Relaxed structures from a DFT study of these cases:
- MoO2Cl2 adsorbed on a full inhibitor layer of 3-hexyne (bound by hexyne → C6H9* + ½ H2; 3.0 per nm²) on bare Pt(111)
- the reaction MoO2Cl2 → MoO2Cl* + Cl* at a full inhibitor layer of 3-hexyne (bound by hexyne → C6H9* + ½ H2; 3.0 per nm²) on bare Pt(111)
- MoO2Cl2 adsorbed on a full inhibitor layer of 3-hexyne (bound by hexyne → C6H9* + ½ H2; 3.0 per nm²), less one molecule per cell, on bare Pt(111)
- the reaction MoO2Cl2 → MoO2Cl* + Cl* at a full inhibitor layer of 3-hexyne (bound by hexyne → C6H9* + ½ H2; 3.0 per nm²), less one molecule per cell, on bare Pt(111)

They can include metastable forms and reference structures, such as a clean host or a free molecule. Learned potentials proposed many of the starting structures, and made any amorphous part.

A slab (C30Cl2H45MoO2Pt100), relaxed in r2SCAN+rVV10 with the first 50 atoms held:
180
Lattice="13.878 0 0 -6.939 12.0187 0 0 0 27.5" pbc="T T F"
Pt 0 1.602 6
Pt 2.776 1.602 6
Pt 5.551 1.602 6
Pt 8.327 1.602 6
Pt 11.102 1.602 6
Pt -1.388 4.006 6
Pt 1.388 4.006 6
Pt 4.163 4.006 6
Pt 6.939 4.006 6
Pt 9.715 4.006 6
Pt -2.776 6.41 6
Pt 0 6.41 6
Pt 2.776 6.41 6
Pt 5.551 6.41 6
Pt 8.327 6.41 6
Pt -4.163 8.814 6
Pt -1.388 8.814 6
Pt 1.388 8.814 6
Pt 4.163 8.814 6
Pt 6.939 8.814 6
Pt -5.551 11.217 6
Pt -2.776 11.217 6
Pt 0 11.217 6
Pt 2.776 11.217 6
Pt 5.551 11.217 6
Pt 1.388 0.801 8.266
Pt 4.163 0.801 8.266
Pt 6.939 0.801 8.266
Pt 9.715 0.801 8.266
Pt 12.49 0.801 8.266
Pt 0 3.205 8.266
Pt 2.776 3.205 8.266
Pt 5.551 3.205 8.266
Pt 8.327 3.205 8.266
Pt 11.102 3.205 8.266
Pt -1.388 5.609 8.266
Pt 1.388 5.609 8.266
Pt 4.163 5.609 8.266
Pt 6.939 5.609 8.266
Pt 9.715 5.609 8.266
Pt -2.776 8.012 8.266
Pt 0 8.012 8.266
Pt 2.776 8.012 8.266
Pt 5.551 8.012 8.266
Pt 8.327 8.012 8.266
Pt -4.163 10.416 8.266
Pt -1.388 10.416 8.266
Pt 1.388 10.416 8.266
Pt 4.163 10.416 8.266
Pt 6.939 10.416 8.266
Pt 5.495 0.028 10.53
Pt 1.398 2.438 10.503
Pt 6.889 2.419 10.518
Pt 9.695 2.431 10.464
Pt -1.385 2.48 10.49
Pt 8.279 4.791 10.536
Pt 11.076 4.841 10.525
Pt -1.361 7.2 10.523
Pt 6.899 7.226 10.528
Pt 0.016 9.599 10.5
Pt 2.773 9.575 10.545
Pt 5.542 9.596 10.548
Pt 8.312 9.609 10.532
Pt -2.79 9.665 10.485
Pt 1.434 11.981 10.525
Pt 4.199 12.002 10.481
Pt 2.744 0.051 10.566
Pt 4.148 2.43 10.584
Pt 0.051 4.823 10.589
Pt 2.788 4.832 10.603
Pt 5.488 4.827 10.557
Pt -4.118 7.234 10.554
Pt 1.38 7.201 10.634
Pt 4.149 7.227 10.637
Pt 6.964 11.971 10.601
Pt 8.295 1.609 12.691
Pt 11.058 1.644 12.657
Pt -0.092 1.651 12.704
Pt 8.294 6.455 12.72
Pt -1.448 8.918 12.715
Pt -0.061 11.264 12.719
Pt -4.23 8.811 12.8
Pt 2.685 1.65 12.888
Pt 5.562 1.574 12.946
Pt -1.509 4.033 12.876
Pt 9.608 3.966 12.881
Pt 1.213 4.099 12.917
Pt 6.912 4.05 12.856
Pt -2.883 6.49 12.9
Pt 4.087 8.842 12.925
Pt 6.845 8.825 12.932
Pt -2.789 11.294 12.907
Pt 2.714 11.297 12.887
Pt 5.564 11.305 12.882
Pt 4.078 4.078 13.006
Pt -0.072 6.531 12.987
Pt 2.676 6.53 13.034
Pt 5.494 6.466 12.969
Pt 1.271 8.891 12.979
Pt -5.605 11.271 13.016
C -2.085 5.158 14.434
C -4.683 9.875 14.427
C 3.59 10.068 14.445
C 2.044 2.695 14.482
C 2.648 3.946 14.467
C 5.512 4.081 14.468
C 6.133 5.333 14.524
C -1.398 6.377 14.496
C 4.337 11.245 14.451
C -3.871 10.993 14.551
C 6.052 1.692 14.944
C 9.824 3.662 14.911
H 7.144 1.672 15.001
C 6.928 9.021 14.982
C 1.272 9.317 15.008
H 10.147 2.63 15.051
C 2.794 6.379 15.082
H 0.645 10.205 15.13
H -0.735 2.708 15.239
H 6.354 9.917 15.193
H 11.686 1.154 15.274
H 8.843 3.77 15.372
H 7.621 6.571 15.427
H 3.744 6.832 15.358
H 6.424 8.173 15.433
H -1.18 8.309 15.386
H 5.675 0.815 15.464
H 1.087 1.08 15.485
C 5.526 2.998 15.515
C 10.841 4.642 15.476
H 1.982 6.978 15.481
H 0.802 8.485 15.528
C 8.355 9.206 15.474
C 2.677 9.601 15.534
C 11.346 0.176 15.615
C 2.693 4.942 15.578
H 3.68 0.658 15.714
C 1.298 2.134 15.671
C 6.943 5.766 15.714
C -1.508 7.309 15.674
H 8.822 8.238 15.694
H 4.503 2.855 15.878
H 10.33 5.505 15.921
H -2.571 7.405 15.928
C -3.57 11.644 15.864
H 10.332 0.311 16.01
C -0.009 2.828 16.047
H 7.573 4.931 16.027
H 3.112 8.705 15.984
H -1.594 10.747 15.952
H 0.109 3.9 16.206
H 3.547 4.707 16.225
H 1.799 4.816 16.196
H 11.411 4.162 16.283
H 2.627 10.358 16.328
H 6.136 3.305 16.376
H -5.517 9.786 16.41
H 6.369 11.675 16.385
H 1.992 2.182 16.522
H -4.473 11.66 16.484
C -2.479 10.846 16.585
H 0.312 6.629 16.654
H 5.385 6.969 16.678
C 5.331 11.696 16.726
H -2.83 9.839 16.822
C 6.084 6.166 16.916
C -0.739 6.805 16.894
H -0.419 2.387 16.958
H 5.062 10.688 17.052
H 5.508 5.316 17.285
H -1.156 5.867 17.266
H -2.192 11.341 17.514
H 12.202 0.347 17.584
Cl 7.968 0.443 17.636
H 6.729 6.502 17.73
H -0.782 7.539 17.701
O 10.612 2.35 17.915
O 8.171 3.685 17.984
Mo 9.01 2.292 18.458
Cl 8.967 2.097 20.715

A slab (C30Cl2H45MoO2Pt100), relaxed in r2SCAN+rVV10 with the first 50 atoms held:
180
Lattice="13.878 0 0 -6.939 12.0187 0 0 0 27.5" pbc="T T F"
Pt 0 1.602 6
Pt 2.776 1.602 6
Pt 5.551 1.602 6
Pt 8.327 1.602 6
Pt 11.102 1.602 6
Pt -1.388 4.006 6
Pt 1.388 4.006 6
Pt 4.163 4.006 6
Pt 6.939 4.006 6
Pt 9.715 4.006 6
Pt -2.776 6.41 6
Pt 0 6.41 6
Pt 2.776 6.41 6
Pt 5.551 6.41 6
Pt 8.327 6.41 6
Pt -4.163 8.814 6
Pt -1.388 8.814 6
Pt 1.388 8.814 6
Pt 4.163 8.814 6
Pt 6.939 8.814 6
Pt -5.551 11.217 6
Pt -2.776 11.217 6
Pt 0 11.217 6
Pt 2.776 11.217 6
Pt 5.551 11.217 6
Pt 1.388 0.801 8.266
Pt 4.163 0.801 8.266
Pt 6.939 0.801 8.266
Pt 9.715 0.801 8.266
Pt 12.49 0.801 8.266
Pt 0 3.205 8.266
Pt 2.776 3.205 8.266
Pt 5.551 3.205 8.266
Pt 8.327 3.205 8.266
Pt 11.102 3.205 8.266
Pt -1.388 5.609 8.266
Pt 1.388 5.609 8.266
Pt 4.163 5.609 8.266
Pt 6.939 5.609 8.266
Pt 9.715 5.609 8.266
Pt -2.776 8.012 8.266
Pt 0 8.012 8.266
Pt 2.776 8.012 8.266
Pt 5.551 8.012 8.266
Pt 8.327 8.012 8.266
Pt -4.163 10.416 8.266
Pt -1.388 10.416 8.266
Pt 1.388 10.416 8.266
Pt 4.163 10.416 8.266
Pt 6.939 10.416 8.266
Pt 5.496 0.028 10.531
Pt 1.398 2.437 10.503
Pt 6.89 2.419 10.519
Pt 9.694 2.432 10.466
Pt -1.386 2.479 10.49
Pt 8.28 4.79 10.538
Pt 11.076 4.841 10.525
Pt -1.361 7.201 10.522
Pt 6.899 7.225 10.525
Pt 0.016 9.601 10.499
Pt 2.772 9.578 10.546
Pt 5.543 9.597 10.548
Pt 8.312 9.61 10.532
Pt -2.79 9.666 10.485
Pt 1.435 11.982 10.527
Pt 4.199 12.002 10.482
Pt 2.745 0.051 10.567
Pt 4.15 2.429 10.584
Pt 0.05 4.823 10.588
Pt 2.788 4.833 10.599
Pt 5.489 4.828 10.555
Pt -4.117 7.235 10.553
Pt 1.38 7.203 10.633
Pt 4.148 7.229 10.637
Pt 6.965 11.971 10.603
Pt 8.294 1.611 12.694
Pt 11.058 1.645 12.658
Pt -0.091 1.653 12.704
Pt 8.293 6.455 12.719
Pt -1.448 8.919 12.714
Pt -0.061 11.264 12.721
Pt -4.23 8.812 12.801
Pt 5.562 1.571 12.948
Pt 2.687 1.65 12.887
Pt -1.507 4.033 12.876
Pt 6.912 4.049 12.854
Pt 9.607 3.966 12.889
Pt 1.214 4.102 12.915
Pt -2.884 6.49 12.899
Pt 4.088 8.848 12.925
Pt 6.845 8.824 12.927
Pt -2.79 11.293 12.91
Pt 2.712 11.302 12.894
Pt 5.564 11.307 12.884
Pt 4.078 4.082 12.997
Pt -0.07 6.534 12.983
Pt 2.679 6.535 13.032
Pt 5.494 6.467 12.966
Pt 1.272 8.894 12.979
Pt -5.607 11.273 13.02
C -2.081 5.163 14.431
C -4.689 9.875 14.426
C 3.588 10.071 14.448
C 2.052 2.7 14.479
C 2.653 3.951 14.462
C 5.509 4.079 14.461
C 6.132 5.33 14.518
C -1.394 6.381 14.493
C 4.335 11.248 14.455
C -3.876 10.993 14.552
C 6.048 1.692 14.947
C 9.834 3.662 14.92
H 7.141 1.675 15.01
C 6.925 9.007 14.977
C 1.273 9.316 15.009
H 10.162 2.63 15.055
C 2.794 6.384 15.08
H 0.645 10.204 15.132
H 6.34 9.894 15.191
H 11.67 1.157 15.281
H -0.734 2.676 15.258
H 8.856 3.763 15.39
H 7.623 6.565 15.421
H 3.741 6.843 15.359
H 6.431 8.151 15.423
H -1.177 8.314 15.383
H 5.671 0.815 15.469
H 1.105 1.088 15.497
C 5.515 2.998 15.51
C 10.851 4.647 15.476
H 1.977 6.977 15.476
H 0.803 8.484 15.528
C 8.349 9.207 15.474
C 2.677 9.599 15.536
C 11.361 0.169 15.626
C 2.702 4.946 15.574
H 3.68 0.653 15.722
C 1.313 2.144 15.674
C 6.945 5.76 15.708
C -1.505 7.313 15.671
H 8.823 8.245 15.704
H 4.489 2.852 15.863
H 10.339 5.509 15.923
H -2.569 7.41 15.923
C -3.579 11.641 15.867
C 0.004 2.837 16.046
H 7.575 4.922 16.015
H 3.113 8.702 15.982
H -1.601 10.746 15.979
H 10.362 0.28 16.064
H 0.113 3.916 16.159
H 3.563 4.713 16.212
H 1.816 4.816 16.202
H 11.432 4.176 16.281
H 2.629 10.353 16.334
H 6.421 11.67 16.289
H 6.115 3.309 16.375
H -5.532 9.793 16.405
H 2.008 2.202 16.523
H -4.485 11.662 16.481
C -2.499 10.833 16.595
H 0.312 6.628 16.652
H 5.388 6.955 16.682
C 5.404 11.692 16.688
H -2.853 9.822 16.809
C 6.091 6.153 16.915
C -0.737 6.811 16.893
H -0.379 2.427 16.983
H 5.151 10.685 17.029
H 5.522 5.299 17.286
H -1.159 5.878 17.27
H -2.233 11.313 17.539
H 12.326 0.338 17.551
Cl 7.992 0.417 17.712
H 6.738 6.487 17.728
H -0.776 7.549 17.697
O 7.889 3.67 17.967
Cl 10.877 2.528 18.589
Mo 8.614 2.35 18.742
O 8.148 2.318 20.359

A slab (C30H45Pt100), relaxed in r2SCAN+rVV10 with the first 50 atoms held:
175
Lattice="13.878 0 0 -6.939 12.0187 0 0 0 25" pbc="T T F"
Pt 0 1.602 6
Pt 2.776 1.602 6
Pt 5.551 1.602 6
Pt 8.327 1.602 6
Pt 11.102 1.602 6
Pt -1.388 4.006 6
Pt 1.388 4.006 6
Pt 4.163 4.006 6
Pt 6.939 4.006 6
Pt 9.715 4.006 6
Pt -2.776 6.41 6
Pt 0 6.41 6
Pt 2.776 6.41 6
Pt 5.551 6.41 6
Pt 8.327 6.41 6
Pt -4.163 8.814 6
Pt -1.388 8.814 6
Pt 1.388 8.814 6
Pt 4.163 8.814 6
Pt 6.939 8.814 6
Pt -5.551 11.217 6
Pt -2.776 11.217 6
Pt 0 11.217 6
Pt 2.776 11.217 6
Pt 5.551 11.217 6
Pt 1.388 0.801 8.266
Pt 4.163 0.801 8.266
Pt 6.939 0.801 8.266
Pt 9.715 0.801 8.266
Pt 12.49 0.801 8.266
Pt 0 3.205 8.266
Pt 2.776 3.205 8.266
Pt 5.551 3.205 8.266
Pt 8.327 3.205 8.266
Pt 11.102 3.205 8.266
Pt -1.388 5.609 8.266
Pt 1.388 5.609 8.266
Pt 4.163 5.609 8.266
Pt 6.939 5.609 8.266
Pt 9.715 5.609 8.266
Pt -2.776 8.012 8.266
Pt 0 8.012 8.266
Pt 2.776 8.012 8.266
Pt 5.551 8.012 8.266
Pt 8.327 8.012 8.266
Pt -4.163 10.416 8.266
Pt -1.388 10.416 8.266
Pt 1.388 10.416 8.266
Pt 4.163 10.416 8.266
Pt 6.939 10.416 8.266
Pt 5.494 0.029 10.539
Pt 1.402 2.431 10.504
Pt 6.891 2.421 10.518
Pt 9.697 2.436 10.463
Pt -1.382 2.478 10.492
Pt 8.281 4.794 10.538
Pt 11.078 4.843 10.527
Pt -1.362 7.198 10.522
Pt 6.9 7.226 10.523
Pt 0.015 9.598 10.497
Pt 2.77 9.575 10.543
Pt 5.538 9.598 10.545
Pt 8.313 9.61 10.532
Pt -2.789 9.666 10.485
Pt 1.433 11.982 10.522
Pt 4.195 12.004 10.481
Pt 2.746 0.047 10.565
Pt 4.156 2.426 10.586
Pt 0.053 4.819 10.587
Pt 2.79 4.828 10.599
Pt 5.49 4.828 10.554
Pt -4.116 7.239 10.562
Pt 1.38 7.198 10.632
Pt 4.149 7.227 10.638
Pt 6.96 11.97 10.6
Pt -0.083 1.644 12.711
Pt 8.302 1.612 12.683
Pt 11.06 1.648 12.655
Pt 8.292 6.467 12.721
Pt -1.45 8.91 12.711
Pt -0.058 11.255 12.718
Pt -4.236 8.828 12.814
Pt 2.703 1.625 12.878
Pt -1.499 4.029 12.876
Pt 9.612 3.975 12.883
Pt 1.221 4.085 12.912
Pt 6.916 4.062 12.853
Pt -2.889 6.492 12.911
Pt 4.082 8.84 12.921
Pt 6.842 8.831 12.911
Pt -2.795 11.279 12.922
Pt 2.706 11.297 12.887
Pt 5.552 11.312 12.887
Pt 5.579 1.563 12.961
Pt 4.083 4.078 12.995
Pt -0.072 6.524 12.982
Pt 2.675 6.522 13.033
Pt 5.492 6.473 12.968
Pt 1.269 8.881 12.97
Pt -5.62 11.258 13.009
C -2.07 5.153 14.432
C 3.577 10.057 14.442
C 4.303 11.247 14.446
C 2.093 2.657 14.479
C 2.653 3.927 14.454
C 5.507 4.086 14.463
C 6.126 5.338 14.524
C -1.395 6.378 14.495
C -4.682 9.912 14.465
C -3.761 10.927 14.624
C 6.133 1.728 14.943
C 9.819 3.678 14.913
H 7.226 1.794 14.971
C 6.913 9.017 14.955
C 1.263 9.288 15.001
H 10.096 2.634 15.056
C 2.798 6.358 15.08
H 0.622 10.166 15.131
H 6.335 9.91 15.173
H 11.594 1.165 15.269
H -0.673 2.51 15.258
H 8.843 3.828 15.373
H 7.623 6.555 15.447
H 3.757 6.794 15.353
H 6.407 8.166 15.397
H -1.184 8.308 15.4
H 5.837 0.834 15.486
H 1.243 1.011 15.526
C 5.528 3 15.508
C 10.874 4.619 15.481
H 1.999 6.968 15.488
H 0.805 8.446 15.513
C 8.33 9.195 15.469
C 2.665 9.581 15.529
C 11.286 0.177 15.614
C 2.677 4.921 15.569
H 3.715 0.66 15.66
C 1.393 2.08 15.686
C 6.924 5.767 15.727
C -1.506 7.303 15.681
H 8.804 8.224 15.659
H 4.499 2.807 15.83
H -2.568 7.391 15.942
C -3.275 11.609 15.868
H 10.27 0.283 16.014
C 0.053 2.715 16.049
H 10.395 5.476 15.973
H 3.105 8.684 15.973
H -2.228 11.291 15.953
H 0.114 3.799 16.143
H 7.536 4.92 16.052
H 3.511 4.675 16.24
H 1.765 4.8 16.161
H 11.468 4.105 16.251
H 2.613 10.331 16.33
H 6.086 3.329 16.397
H -5.58 9.73 16.422
H 6.328 11.725 16.354
H 2.088 2.192 16.533
H 0.326 6.628 16.639
H 5.384 7.019 16.647
C 5.296 11.717 16.712
C 6.051 6.197 16.908
C -0.724 6.788 16.889
H -0.314 2.302 16.991
H 5.057 10.7 17.032
H -1.128 5.838 17.244
C -3.959 11.361 17.21
H -5.012 11.642 17.202
H 5.433 5.37 17.263
H -3.881 10.319 17.521
H 12.169 0.355 17.582
H 6.681 6.526 17.737
H -0.771 7.505 17.712
H -3.461 11.969 17.969

A slab (C30Cl2H45MoO2Pt100), relaxed in r2SCAN+rVV10 with the first 50 atoms held:
180
Lattice="13.878 0 0 -6.939 12.0187 0 0 0 27.5" pbc="T T F"
Pt 0 1.602 6
Pt 2.776 1.602 6
Pt 5.551 1.602 6
Pt 8.327 1.602 6
Pt 11.102 1.602 6
Pt -1.388 4.006 6
Pt 1.388 4.006 6
Pt 4.163 4.006 6
Pt 6.939 4.006 6
Pt 9.715 4.006 6
Pt -2.776 6.41 6
Pt 0 6.41 6
Pt 2.776 6.41 6
Pt 5.551 6.41 6
Pt 8.327 6.41 6
Pt -4.163 8.814 6
Pt -1.388 8.814 6
Pt 1.388 8.814 6
Pt 4.163 8.814 6
Pt 6.939 8.814 6
Pt -5.551 11.217 6
Pt -2.776 11.217 6
Pt 0 11.217 6
Pt 2.776 11.217 6
Pt 5.551 11.217 6
Pt 1.388 0.801 8.266
Pt 4.163 0.801 8.266
Pt 6.939 0.801 8.266
Pt 9.715 0.801 8.266
Pt 12.49 0.801 8.266
Pt 0 3.205 8.266
Pt 2.776 3.205 8.266
Pt 5.551 3.205 8.266
Pt 8.327 3.205 8.266
Pt 11.102 3.205 8.266
Pt -1.388 5.609 8.266
Pt 1.388 5.609 8.266
Pt 4.163 5.609 8.266
Pt 6.939 5.609 8.266
Pt 9.715 5.609 8.266
Pt -2.776 8.012 8.266
Pt 0 8.012 8.266
Pt 2.776 8.012 8.266
Pt 5.551 8.012 8.266
Pt 8.327 8.012 8.266
Pt -4.163 10.416 8.266
Pt -1.388 10.416 8.266
Pt 1.388 10.416 8.266
Pt 4.163 10.416 8.266
Pt 6.939 10.416 8.266
Pt 5.534 0.022 10.535
Pt 11.125 0.013 10.514
Pt 13.838 0.012 10.541
Pt 1.397 2.393 10.55
Pt 9.72 2.417 10.542
Pt -2.744 4.799 10.542
Pt 5.497 4.814 10.535
Pt 8.304 4.791 10.487
Pt -4.11 7.222 10.512
Pt -1.339 7.189 10.488
Pt 6.89 7.229 10.533
Pt 0.043 9.599 10.471
Pt 2.799 9.563 10.523
Pt 8.312 9.61 10.483
Pt -2.773 9.677 10.46
Pt 1.452 11.997 10.514
Pt 2.8 0.06 10.58
Pt 4.168 2.422 10.562
Pt 6.958 2.376 10.577
Pt -1.365 2.457 10.579
Pt 0.05 4.78 10.616
Pt 2.788 4.796 10.596
Pt 1.397 7.17 10.608
Pt 4.151 7.211 10.64
Pt 5.556 9.602 10.556
Pt 8.316 6.457 12.682
Pt -4.166 8.891 12.747
Pt -1.386 8.89 12.657
Pt -5.543 11.229 12.716
Pt -0.012 11.217 12.706
Pt 0.008 1.573 12.842
Pt 11.101 1.594 12.804
Pt 6.927 4.02 12.759
Pt 9.602 4.015 12.84
Pt -2.859 6.547 12.791
Pt 2.783 11.15 12.795
Pt 5.571 1.536 12.901
Pt 8.359 1.53 12.865
Pt 1.35 4.043 12.922
Pt -0.038 6.48 12.94
Pt 1.317 8.82 12.915
Pt 4.13 8.758 12.931
Pt 5.578 11.197 12.924
Pt 2.789 1.522 12.988
Pt 4.159 4.026 12.994
Pt -1.542 4.054 13.011
Pt 2.716 6.44 13.025
Pt 5.542 6.493 12.964
Pt 7.007 8.838 12.957
Pt -2.736 11.2 13.032
C 5.677 4.139 14.413
C -2.175 5.401 14.423
C 3.591 10.074 14.421
C 2.717 3.763 14.521
C -1.342 6.517 14.469
C 6.028 5.476 14.583
C 2.648 2.397 14.743
C -4.065 9.451 14.667
C 4.773 10.763 14.664
C 5.577 1.682 14.945
C 9.525 4.212 14.892
C 1.263 9.256 14.935
C -3.157 10.406 14.86
O -0.057 1.317 14.95
C 7.395 9.099 14.97
Cl 8.678 0.951 15.144
Mo -0.998 2.786 15.134
H 8.547 4.614 15.138
C 2.507 6.225 15.062
H 0.55 10.076 15.059
H 4.565 1.42 15.212
H 7.252 10.162 15.161
H 6.263 0.933 15.332
H 9.587 3.199 15.276
H 1.469 6.484 15.251
H -1.013 8.456 15.318
C 5.927 3.068 15.433
C 10.625 5.109 15.429
H 8.964 7.656 15.371
H 0.888 8.374 15.442
H 3.154 6.964 15.53
H 6.618 8.537 15.479
C 8.789 8.732 15.476
C 2.618 9.653 15.48
C 2.784 4.826 15.58
H 7.437 6.673 15.622
C -1.438 7.498 15.605
H 6.996 3.096 15.678
H 10.212 6.078 15.731
H -2.502 7.697 15.772
H 2.367 0.629 15.898
C 6.632 5.983 15.857
O -0.059 3.907 15.982
H 3.78 4.779 16.024
H 3.052 8.81 16.026
H -1.395 10.516 16.007
C 5.189 11.21 16.017
H 6.117 11.772 15.966
C 2.406 1.709 16.061
C -2.444 10.828 16.104
H -2.398 11.912 16.147
H 5.073 7.453 16.216
H 2.504 10.479 16.195
H 4.404 11.949 16.235
H 1.394 2.006 16.34
H 11.056 4.681 16.342
H 5.388 3.3 16.363
H 2.06 4.584 16.366
H 7.07 5.145 16.409
H -5.024 8.984 16.542
Cl 11.395 2.231 16.809
C 5.616 6.683 16.765
H 0.242 6.758 16.794
C -0.817 6.99 16.908
H 4.292 1.675 17.209
H 4.89 5.984 17.178
H 6.155 9.633 17.169
C 5.26 10.25 17.21
C 3.269 2.037 17.289
H -1.307 6.082 17.258
H 4.398 9.596 17.308
C -3.014 10.316 17.424
H 3.296 3.104 17.502
H -3.02 9.227 17.479
H 6.137 7.158 17.599
H -4.037 10.671 17.577
H -0.915 7.757 17.68
H 5.32 10.857 18.115
H 2.814 1.544 18.151
H -2.406 10.691 18.25

A slab (C30Cl2H45MoO2Pt100), relaxed in r2SCAN+rVV10 with the first 50 atoms held:
180
Lattice="13.878 0 0 -6.939 12.0187 0 0 0 27.5" pbc="T T F"
Pt 0 1.602 6
Pt 2.776 1.602 6
Pt 5.551 1.602 6
Pt 8.327 1.602 6
Pt 11.102 1.602 6
Pt -1.388 4.006 6
Pt 1.388 4.006 6
Pt 4.163 4.006 6
Pt 6.939 4.006 6
Pt 9.715 4.006 6
Pt -2.776 6.41 6
Pt 0 6.41 6
Pt 2.776 6.41 6
Pt 5.551 6.41 6
Pt 8.327 6.41 6
Pt -4.163 8.814 6
Pt -1.388 8.814 6
Pt 1.388 8.814 6
Pt 4.163 8.814 6
Pt 6.939 8.814 6
Pt -5.551 11.217 6
Pt -2.776 11.217 6
Pt 0 11.217 6
Pt 2.776 11.217 6
Pt 5.551 11.217 6
Pt 1.388 0.801 8.266
Pt 4.163 0.801 8.266
Pt 6.939 0.801 8.266
Pt 9.715 0.801 8.266
Pt 12.49 0.801 8.266
Pt 0 3.205 8.266
Pt 2.776 3.205 8.266
Pt 5.551 3.205 8.266
Pt 8.327 3.205 8.266
Pt 11.102 3.205 8.266
Pt -1.388 5.609 8.266
Pt 1.388 5.609 8.266
Pt 4.163 5.609 8.266
Pt 6.939 5.609 8.266
Pt 9.715 5.609 8.266
Pt -2.776 8.012 8.266
Pt 0 8.012 8.266
Pt 2.776 8.012 8.266
Pt 5.551 8.012 8.266
Pt 8.327 8.012 8.266
Pt -4.163 10.416 8.266
Pt -1.388 10.416 8.266
Pt 1.388 10.416 8.266
Pt 4.163 10.416 8.266
Pt 6.939 10.416 8.266
Pt 5.514 0.017 10.518
Pt 11.143 0.002 10.497
Pt 9.716 2.409 10.519
Pt -2.745 4.795 10.534
Pt 5.494 4.807 10.534
Pt 8.3 4.8 10.484
Pt -4.127 7.247 10.526
Pt -1.338 7.18 10.483
Pt 6.887 7.231 10.52
Pt 0.034 9.588 10.468
Pt 2.785 9.555 10.516
Pt 5.542 9.603 10.541
Pt 8.304 9.627 10.516
Pt -2.791 9.67 10.474
Pt 1.449 11.993 10.51
Pt 2.751 0.058 10.578
Pt -1.35 2.445 10.573
Pt 1.395 2.397 10.559
Pt 4.155 2.413 10.558
Pt 6.954 2.377 10.568
Pt 0.054 4.771 10.628
Pt 2.787 4.79 10.602
Pt 1.394 7.154 10.612
Pt 4.146 7.198 10.632
Pt -6.934 12.011 10.619
Pt 8.294 6.449 12.698
Pt -1.404 8.88 12.654
Pt -0.015 11.205 12.69
Pt 11.094 1.598 12.752
Pt 6.939 4.008 12.761
Pt 9.599 3.999 12.802
Pt -2.868 6.534 12.761
Pt -4.195 8.82 12.822
Pt 2.751 11.162 12.788
Pt 5.576 1.547 12.875
Pt 8.35 1.522 12.867
Pt -0.007 1.553 12.876
Pt 1.291 8.797 12.904
Pt 4.075 8.753 12.906
Pt 6.893 8.802 12.913
Pt -5.567 11.155 12.927
Pt -2.735 11.25 12.903
Pt 5.54 11.218 12.902
Pt 2.756 1.535 12.982
Pt 1.361 4.023 12.957
Pt 4.171 4.025 12.985
Pt -1.554 4.056 13.005
Pt 2.696 6.423 13.047
Pt -0.056 6.457 12.957
Pt 5.505 6.472 12.955
C 5.685 4.11 14.405
C -2.22 5.395 14.423
C 3.551 10.02 14.411
C 2.783 3.755 14.548
C 6.134 5.428 14.526
C -1.363 6.49 14.479
C -4.642 10.07 14.466
C -3.36 10.572 14.64
C 4.59 10.913 14.608
C 2.681 2.392 14.76
C 5.572 1.651 14.922
C 9.6 4.064 14.854
C 6.996 9.09 14.946
C 1.238 9.169 14.933
O -0.017 1.433 14.981
C 2.51 6.202 15.086
H 0.491 9.955 15.078
H 6.425 9.99 15.114
Cl 8.671 1.001 15.166
H 4.567 1.362 15.189
Mo -0.834 2.98 15.163
H 9.948 3.084 15.156
H 8.579 4.166 15.201
H 6.279 0.913 15.294
H 1.453 6.368 15.279
H -1.032 8.419 15.326
C 5.899 3.038 15.429
C 10.498 5.161 15.364
H 9.95 6.111 15.424
H 0.906 8.259 15.42
H 6.485 8.272 15.435
H 7.558 6.684 15.502
C 8.386 9.341 15.478
C 2.575 9.629 15.476
C 2.899 4.829 15.594
H 3.098 6.99 15.555
C -1.48 7.472 15.609
H -1.543 10.229 15.637
H 6.959 3.062 15.71
H -2.55 7.67 15.749
H 8.896 8.403 15.731
C 6.831 5.917 15.764
H 12.792 0.034 15.851
H 2.342 0.63 15.914
H 3.933 4.841 15.939
C -2.514 10.677 15.865
C 4.905 11.528 15.924
H 11.075 0.284 16.047
O 0.167 4.081 15.955
H -2.271 11.736 15.968
C 2.443 1.704 16.085
H 3.031 8.85 16.096
H 2.414 10.501 16.119
H 7.388 5.093 16.218
H 5.333 3.268 16.34
H 1.458 2.047 16.403
H 10.843 4.93 16.38
H 5.114 7.124 16.381
H -5.571 9.923 16.407
H 2.268 4.573 16.453
C 5.846 6.443 16.819
H 0.184 6.773 16.839
Cl 11.629 2.534 16.939
C -0.884 6.971 16.927
H 5.46 9.706 17.015
H 4.346 1.526 17.195
H -3.309 9.123 17.198
C -3.042 10.179 17.209
C 4.924 10.642 17.179
C 3.356 1.969 17.291
H 5.303 5.626 17.296
H -1.354 6.045 17.258
H 3.472 3.033 17.494
H -3.913 10.748 17.534
H 6.393 6.978 17.598
H 3.932 10.402 17.553
H -1.029 7.728 17.701
H -2.262 10.318 17.961
H 5.445 11.191 17.966
H 2.879 1.523 18.167
